Relaxed crystal structures

Pt4Cu3Sn (I4/mmm), relaxed in r2SCAN:
{"group": "I4/mmm", "cell": {"a": 4.027, "c": 14.222}, "sites": [["Pt", "8g", 0, 0.5, 0.1306], ["Cu", "2a", 0, 0, 0], ["Cu", "4e", 0, 0, 0.2488], ["Sn", "2b", 0, 0, 0.5]]}

SmPtSn (Pnma), relaxed in r2SCAN:
{"group": "Pnma", "cell": {"a": 7.364, "b": 4.592, "c": 8.029}, "sites": [["Sm", "4c", 0.0127, 0.25, 0.1954], ["Pt", "4c", 0.2877, 0.25, 0.9092], ["Sn", "4c", 0.1765, 0.25, 0.5841]]}

ErPtSn (P-62m), relaxed in r2SCAN:
{"group": "P-62m", "cell": {"a": 7.443, "c": 3.97}, "sites": [["Er", "3f", 0.4042, 0, 0], ["Pt", "1a", 0, 0, 0], ["Pt", "2d", "1/3", "2/3", 0.5], ["Sn", "3g", 0.7396, 0, 0.5]]}

Pt2Zn3Sn2 (P63/mmc), relaxed in r2SCAN:
{"group": "P6_3/mmc", "cell": {"a": 4.343, "c": 15.568}, "sites": [["Pt", "2a", 0, 0, 0], ["Pt", "2c", "1/3", "2/3", 0.25], ["Zn", "2d", "1/3", "2/3", 0.75], ["Zn", "4e", 0, 0, 0.1689], ["Sn", "4f", "1/3", "2/3", 0.0725]]}
